Relaxed structures: Cmcm YSi(001) on P4mm BaTiO3(100)

5 cells of YSi(001) on 7 of BaTiO3(100), with [1-10] along [011]; the film is strained by +0.4% and −0.5% in the plane and +0.1% along its normal. The learned potential PET-MAD placed the film on the substrate, for up to three pairs of terminations. DFT then relaxed up to 6 Å on each side of the interface, with the rest of the substrate held and the rest of the film rigid, and the same atoms of each slab alone.

The interface (35 Ba, 105 O, 30 Si, 35 Ti and 30 Y atoms), relaxed in r2SCAN+rVV10:
235
Lattice="3.9762 4.0379 0 -15.9046 12.1137 0 0 0 43.2" pbc="T T F"
O -1.995 1.968 6.624
O -5.971 6.006 6.624
O -1.995 6.006 6.624
O -9.947 10.044 6.624
O -5.971 10.044 6.624
O -13.923 14.082 6.624
O -9.947 14.082 6.624
Ba 0.01 0.02 6.67
Ba -3.966 4.058 6.67
Ba 0.01 4.058 6.67
Ba -7.943 8.096 6.67
Ba -3.966 8.096 6.67
Ba -11.919 12.134 6.67
Ba -7.943 12.134 6.67
O -0.008 1.98 8.535
Ti -1.972 2.074 8.517
Ti 2.004 2.074 8.517
O -1.99 3.969 8.527
O 1.986 3.969 8.527
O -3.985 6.018 8.535
O -0.008 6.018 8.535
Ti -5.949 6.112 8.517
Ti -1.972 6.112 8.517
O -9.943 8.007 8.527
O -5.966 8.007 8.527
O -1.99 8.007 8.527
O -11.937 10.056 8.535
O -7.961 10.056 8.535
O -3.985 10.056 8.535
Ti -9.925 10.15 8.517
Ti -5.949 10.15 8.517
O -13.919 12.045 8.527
O -9.942 12.045 8.527
O -11.937 14.093 8.535
Ti -9.925 14.188 8.517
Ba 0.004 0.014 10.575
O -1.99 1.972 10.564
Ba -3.973 4.052 10.575
Ba 0.004 4.052 10.575
O -5.966 6.01 10.564
O -1.99 6.01 10.564
Ba -7.949 8.089 10.575
Ba -3.973 8.089 10.575
O -9.943 10.048 10.564
O -5.966 10.048 10.564
Ba -11.925 12.127 10.575
Ba -7.949 12.127 10.575
O -13.919 14.086 10.564
O -9.943 14.086 10.564
O 0 1.974 12.535
Ti -1.988 2.087 12.535
Ti 1.988 2.087 12.535
O -1.988 3.953 12.535
O 1.988 3.953 12.535
O -3.976 6.012 12.535
O 0 6.012 12.535
Ti -5.964 6.125 12.535
Ti -1.988 6.125 12.535
O -9.94 7.991 12.535
O -5.964 7.991 12.535
O -1.988 7.991 12.535
O -11.928 10.05 12.535
O -7.952 10.05 12.535
O -3.976 10.05 12.535
Ti -9.94 10.163 12.535
Ti -5.964 10.163 12.535
O -13.917 12.029 12.535
O -9.94 12.029 12.535
O -11.928 14.088 12.535
Ti -9.94 14.201 12.535
Ba 0 0.013 14.523
O -1.988 1.974 14.523
Ba -3.976 4.051 14.523
Ba 0 4.05 14.523
O -5.964 6.012 14.523
O -1.988 6.012 14.523
Ba -7.952 8.088 14.523
Ba -3.976 8.088 14.523
O -9.94 10.05 14.523
O -5.964 10.05 14.523
Ba -11.928 12.126 14.523
Ba -7.952 12.126 14.523
O -13.917 14.088 14.523
O -9.94 14.088 14.523
O 0 1.974 16.511
Ti -1.988 2.087 16.511
Ti 1.988 2.087 16.511
O -1.988 3.953 16.511
O 1.988 3.953 16.511
O -3.976 6.012 16.511
O 0 6.012 16.511
Ti -5.964 6.125 16.511
Ti -1.988 6.125 16.511
O -9.94 7.991 16.511
O -5.964 7.991 16.511
O -1.988 7.991 16.511
O -11.928 10.05 16.511
O -7.952 10.05 16.511
O -3.976 10.05 16.511
Ti -9.94 10.163 16.511
Ti -5.964 10.163 16.511
O -13.917 12.029 16.511
O -9.94 12.029 16.511
O -11.928 14.088 16.511
Ti -9.94 14.201 16.511
Ba 0 0.013 18.499
O -1.988 1.974 18.499
Ba -3.976 4.051 18.499
Ba 0 4.05 18.499
O -5.964 6.012 18.499
O -1.988 6.012 18.499
Ba -7.952 8.088 18.499
Ba -3.976 8.088 18.499
O -9.94 10.05 18.499
O -5.964 10.05 18.499
Ba -11.928 12.126 18.499
Ba -7.952 12.126 18.499
O -13.917 14.088 18.499
O -9.94 14.088 18.499
Ti -2.007 1.98 20.436
Ti 1.978 2.026 20.445
Ti -5.97 6.077 20.421
Ti -1.977 6.056 20.402
Ti -9.923 10.087 20.444
Ti -5.969 10.08 20.442
Ti -9.917 14.136 20.417
O -0.021 1.976 20.52
O -1.988 3.995 20.494
O 1.956 4.005 20.485
O -0.013 6.028 20.484
O -3.963 6.059 20.503
O -9.941 8.05 20.514
O -1.98 8.029 20.517
O -5.975 8.055 20.488
O -11.923 10.089 20.516
O -7.946 10.071 20.503
O -3.975 10.077 20.511
O -13.911 12.066 20.542
O -9.918 12.077 20.488
O -11.928 14.129 20.506
Ba -3.936 4.035 22.343
Ba -0.073 3.941 22.443
Ba 3.941 4.006 22.441
Ba -3.978 8.071 22.421
Ba -7.901 12.062 22.414
Ba -11.862 12.159 22.373
O 1.949 2.075 22.517
O -5.967 6.111 22.482
Ba -7.971 8.029 22.462
O -2.087 1.932 22.597
O -1.919 5.968 22.614
O -9.877 10.082 22.585
O -5.979 10.082 22.584
O -9.93 13.982 22.569
O -2.021 8.172 24.237
O -13.984 12.152 24.235
Ti -5.888 5.997 24.321
Ti -9.633 14.391 24.345
Ti -1.863 6.276 24.427
O -11.796 10.341 24.359
Ti -13.921 14.027 24.411
Ti -2.088 1.712 24.528
O -6.023 8.03 24.472
Ti -9.89 9.885 24.511
Ti -5.939 9.864 24.505
O -0.232 2.04 24.573
O -3.959 5.929 24.586
O 0.099 6.657 24.587
O -8.069 10.394 24.617
O 1.587 3.939 24.688
O -7.999 6.114 24.664
O -12.108 14.198 24.678
O -10.064 8.11 24.773
O -1.591 4.597 25.249
O -9.761 13.015 25.566
Y -3.649 4.28 26.139
Y -0.007 3.353 26.43
Y -7.896 11.899 26.375
Y -11.593 13.562 26.748
Y -7.767 6.555 26.868
Si -2.474 7.972 27.027
Si -14.409 12.713 27.012
Si -6.433 9.341 27.148
Si 1.503 5.88 27.219
Si -10.571 10.583 27.163
Si -1.942 3.419 28.909
Y -0.849 6.248 28.903
Y -4.707 7.809 28.925
Y -12.777 11.02 28.901
Si -9.88 12.173 28.904
Y 3.272 4.555 28.962
Si -5.868 5.064 29.003
Y -8.694 9.401 29.001
Si -5.909 10.715 28.987
Si -13.841 13.921 28.972
Si -2.495 2.014 30.871
Y 0.351 3.305 30.883
Y -3.618 4.916 30.894
Y -7.586 6.529 30.901
Si -2.495 7.671 30.891
Si -6.445 9.258 30.902
Si -10.457 10.891 30.895
Y -7.614 12.169 30.895
Si -14.412 12.494 30.89
Y -11.568 13.774 30.863
Y -0.75 0.586 32.829
Si -1.889 3.475 32.811
Si -5.865 5.09 32.811
Y -0.75 6.239 32.829
Y -4.726 7.854 32.829
Y -8.702 9.47 32.829
Si -5.865 10.743 32.811
Y -12.678 11.085 32.829
Si -9.841 12.358 32.811
Si -13.817 13.973 32.811
Si -2.476 2.038 34.753
Y 0.37 3.328 34.757
Y -3.606 4.943 34.757
Y -7.582 6.558 34.757
Si -2.476 7.691 34.753
Si -6.452 9.307 34.753
Si -10.428 10.922 34.753
Y -7.582 12.211 34.757
Si -14.405 12.537 34.753
Y -11.559 13.826 34.757
Y -0.72 0.667 36.66
Si -1.941 3.353 36.684
Si -5.918 4.969 36.684
Y -0.72 6.32 36.66
Y -4.697 7.935 36.66
Y -8.673 9.55 36.66
Si -5.917 10.622 36.684
Y -12.649 11.165 36.66
Si -9.894 12.237 36.684
Si -13.87 13.852 36.684

The strained slab of Cmcm YSi(001) alone (30 Si and 30 Y atoms), relaxed in r2SCAN+rVV10:
60
Lattice="3.9762 4.0379 0 -15.9046 12.1137 0 0 0 23.04" pbc="T T F"
Si -2.449 1.906 6.651
Y 0.312 2.987 6.691
Y -3.664 4.602 6.691
Y -7.64 6.217 6.691
Si -2.449 7.559 6.651
Si -6.425 9.174 6.651
Si -10.401 10.789 6.651
Y -7.64 11.87 6.691
Si -14.377 12.405 6.651
Y -11.616 13.485 6.691
Si -1.921 3.191 8.602
Y 3.198 4.358 8.59
Si -5.897 4.806 8.602
Y -0.779 5.973 8.59
Y -4.755 7.589 8.59
Y -8.731 9.204 8.59
Si -5.897 10.459 8.602
Y -12.707 10.819 8.59
Si -9.873 12.075 8.602
Si -13.85 13.69 8.602
Y 0.343 3.057 10.533
Y -3.633 4.672 10.533
Y -7.609 6.287 10.533
Y -7.609 11.941 10.533
Y -11.585 13.556 10.533
Si 1.467 5.795 10.562
Si -2.509 7.41 10.561
Si -6.485 9.025 10.561
Si -10.461 10.64 10.562
Si -14.437 12.255 10.562
Si -1.905 3.232 12.462
Y 3.21 4.382 12.481
Si -5.881 4.848 12.462
Y -0.767 5.997 12.481
Y -4.743 7.612 12.481
Y -8.719 9.227 12.481
Si -5.881 10.501 12.462
Y -12.695 10.842 12.481
Si -9.858 12.116 12.462
Si -13.834 13.731 12.462
Y 0.353 3.085 14.409
Y -3.623 4.7 14.409
Si 1.483 5.834 14.405
Y -7.599 6.316 14.409
Si -2.493 7.449 14.405
Si -6.469 9.064 14.405
Si -10.445 10.68 14.405
Y -7.599 11.969 14.409
Si -14.421 12.295 14.405
Y -11.575 13.584 14.409
Si -1.958 3.111 16.336
Y 3.239 4.462 16.311
Si -5.934 4.726 16.336
Y -0.737 6.077 16.311
Y -4.713 7.692 16.311
Y -8.69 9.308 16.311
Si -5.934 10.379 16.336
Y -12.666 10.923 16.311
Si -9.91 11.995 16.336
Si -13.886 13.61 16.336

The interface (35 Ba, 105 O, 30 Si, 35 Ti and 30 Y atoms), relaxed in r2SCAN+rVV10:
235
Lattice="3.9762 4.0379 0 -15.9046 12.1137 0 0 0 44.8" pbc="T T F"
O 0.096 1.929 7.104
O -1.941 3.887 7.126
O 2.035 3.887 7.126
O -3.88 5.967 7.104
O 0.096 5.967 7.104
O -9.893 7.925 7.126
O -5.917 7.925 7.126
O -1.941 7.925 7.126
O -11.832 10.005 7.104
O -7.856 10.005 7.104
O -3.88 10.005 7.104
O -13.87 11.963 7.126
O -9.893 11.963 7.126
O -11.832 14.043 7.104
Ti -2.064 2.096 7.236
Ti 1.912 2.096 7.236
Ti -6.04 6.134 7.236
Ti -2.064 6.134 7.236
Ti -10.016 10.172 7.236
Ti -6.04 10.172 7.236
Ti -10.016 14.21 7.236
Ba -3.995 4.047 9.037
Ba -0.019 4.047 9.037
Ba 3.957 4.047 9.037
Ba -7.971 8.085 9.037
Ba -3.995 8.085 9.037
Ba -11.947 12.122 9.037
Ba -7.971 12.122 9.037
O -1.965 1.966 9.116
O -5.942 6.004 9.116
O -1.965 6.004 9.116
O -9.918 10.042 9.116
O -5.942 10.042 9.116
O -13.894 14.08 9.116
O -9.918 14.08 9.116
O 0.048 1.962 11.104
Ti -2.057 2.101 11.121
Ti 1.919 2.101 11.121
O -1.969 3.935 11.106
O 2.007 3.935 11.106
O -3.928 6 11.104
O 0.048 6 11.104
Ti -6.033 6.139 11.121
Ti -2.057 6.139 11.121
O -9.921 7.973 11.106
O -5.945 7.973 11.106
O -1.969 7.973 11.106
O -11.88 10.038 11.104
O -7.904 10.038 11.104
O -3.928 10.038 11.104
Ti -10.009 10.177 11.121
Ti -6.033 10.177 11.121
O -13.897 12.011 11.106
O -9.921 12.011 11.106
O -11.88 14.076 11.104
Ti -10.009 14.215 11.121
Ba 0 0.013 13.089
O -1.988 1.974 13.089
Ba -3.976 4.051 13.089
Ba 0 4.05 13.089
O -5.964 6.012 13.089
O -1.988 6.012 13.089
Ba -7.952 8.088 13.089
Ba -3.976 8.088 13.089
O -9.94 10.05 13.089
O -5.964 10.05 13.089
Ba -11.928 12.126 13.089
Ba -7.952 12.126 13.089
O -13.917 14.088 13.089
O -9.94 14.088 13.089
O 0 1.974 15.078
Ti -1.988 2.087 15.078
Ti 1.988 2.087 15.078
O -1.988 3.953 15.078
O 1.988 3.953 15.078
O -3.976 6.012 15.078
O 0 6.012 15.078
Ti -5.964 6.125 15.078
Ti -1.988 6.125 15.078
O -9.94 7.991 15.078
O -5.964 7.991 15.078
O -1.988 7.991 15.078
O -11.928 10.05 15.078
O -7.952 10.05 15.078
O -3.976 10.05 15.078
Ti -9.94 10.163 15.078
Ti -5.964 10.163 15.078
O -13.917 12.029 15.078
O -9.94 12.029 15.078
O -11.928 14.088 15.078
Ti -9.94 14.201 15.078
Ba 0 0.013 17.066
O -1.988 1.974 17.066
Ba -3.976 4.051 17.066
Ba 0 4.05 17.066
O -5.964 6.012 17.066
O -1.988 6.012 17.066
Ba -7.952 8.088 17.066
Ba -3.976 8.088 17.066
O -9.94 10.05 17.066
O -5.964 10.05 17.066
Ba -11.928 12.126 17.066
Ba -7.952 12.126 17.066
O -13.917 14.088 17.066
O -9.94 14.088 17.066
O 0 1.974 19.054
Ti -1.988 2.087 19.054
Ti 1.988 2.087 19.054
O -1.988 3.953 19.054
O 1.988 3.953 19.054
O -3.976 6.012 19.054
O 0 6.012 19.054
Ti -5.964 6.125 19.054
Ti -1.988 6.125 19.054
O -9.94 7.991 19.054
O -5.964 7.991 19.054
O -1.988 7.991 19.054
O -11.928 10.05 19.054
O -7.952 10.05 19.054
O -3.976 10.05 19.054
Ti -9.94 10.163 19.054
Ti -5.964 10.163 19.054
O -13.917 12.029 19.054
O -9.94 12.029 19.054
O -11.928 14.088 19.054
Ti -9.94 14.201 19.054
O 1.953 2 21.014
O -5.97 6.013 21.011
Ba -7.944 8.037 21.045
Ba -3.961 8.062 21.032
Ba -11.943 12.151 21.028
O -9.909 14.06 21.007
Ba -11.91 16.125 21.028
O -2.026 2.021 21.114
Ba 0.021 4.015 21.06
Ba -3.975 4.082 21.055
O -1.944 6.004 21.128
O -9.905 10.034 21.13
O -6.018 10.081 21.08
Ba -7.979 12.162 21.052
Ti -5.995 10.062 22.907
Ti -1.983 2.01 22.963
Ti -1.939 6.128 23.026
O -1.954 8.019 23.021
O -5.985 8.062 23.042
Ti -9.936 10.145 22.998
O -13.894 12.075 22.98
O -11.932 14.116 23.005
O -0.067 1.99 23.087
O 1.968 4.054 23.105
O -3.929 6.047 23.094
Ti -5.94 6.054 23.098
O -4.065 10.044 23.056
O -11.856 10.066 23.125
O -9.908 12.012 23.105
Ti -13.903 14.106 23.095
Ti -9.927 14.197 23.103
O -1.981 3.992 23.219
O 0.007 6.047 23.204
O -9.977 7.958 23.202
O -7.957 10.016 23.199
Ba 3.931 3.998 24.947
O -6.012 5.978 24.872
Ba -4.025 8.086 24.945
O -13.94 13.998 24.91
O -9.97 14.148 24.898
Ba -7.997 7.957 25.021
Ba -11.876 12.157 25.017
Ba 0.011 3.972 25.064
Ba -3.866 4.134 25.086
Ba -7.903 12.109 25.099
O -1.973 6.353 25.424
O -9.937 10.24 25.549
O -1.966 1.87 25.667
O -6.038 9.626 25.804
Y -2.049 6.757 27.566
Y -9.999 10.304 27.7
Y -2.031 1.59 27.784
Y -6.04 9.073 27.847
Si -4.854 6.134 27.991
Si -8.809 13.408 28.091
Si -12.74 14.99 28.108
Si -0.811 4.315 28.207
Si -8.758 7.747 28.186
Y -13.958 12.106 28.246
Si -4.246 7.388 29.948
Si 3.677 4.183 30.04
Y -3.166 4.524 29.993
Si -0.296 5.778 29.988
Y -7.068 6.157 29.95
Si -8.22 9.08 30.036
Si -12.19 10.629 30.027
Y -7.097 11.846 30.028
Y -11.06 13.41 30.014
Y 0.879 2.915 30.051
Si -4.845 5.998 31.933
Y -2.002 7.278 31.938
Y -5.946 8.908 31.933
Y -2.003 1.635 31.954
Si -0.881 4.377 31.97
Si -8.8 7.614 31.966
Y -9.938 10.524 31.97
Y -13.915 12.124 31.952
Si -8.816 13.26 31.977
Si -12.785 14.865 31.988
Si -0.259 0.203 33.878
Y 0.88 2.967 33.897
Y -3.096 4.582 33.897
Si -0.258 5.856 33.878
Y -7.072 6.197 33.897
Si -4.235 7.471 33.878
Si -8.211 9.086 33.878
Si -12.187 10.701 33.878
Y -7.072 11.85 33.897
Y -11.048 13.465 33.897
Y -1.976 1.671 35.825
Si -0.846 4.419 35.821
Si -4.822 6.034 35.821
Y -1.976 7.324 35.825
Si -8.798 7.65 35.821
Y -5.952 8.939 35.825
Y -9.928 10.554 35.825
Y -13.905 12.169 35.825
Si -8.798 13.303 35.821
Si -12.774 14.918 35.821
Y 0.91 3.047 37.727
Y -3.067 4.663 37.727
Y -7.043 6.278 37.727
Y -7.043 11.931 37.727
Y -11.019 13.546 37.727
Si 3.665 4.119 37.752
Si -0.311 5.734 37.752
Si -4.287 7.349 37.752
Si -8.264 8.965 37.752
Si -12.24 10.58 37.752
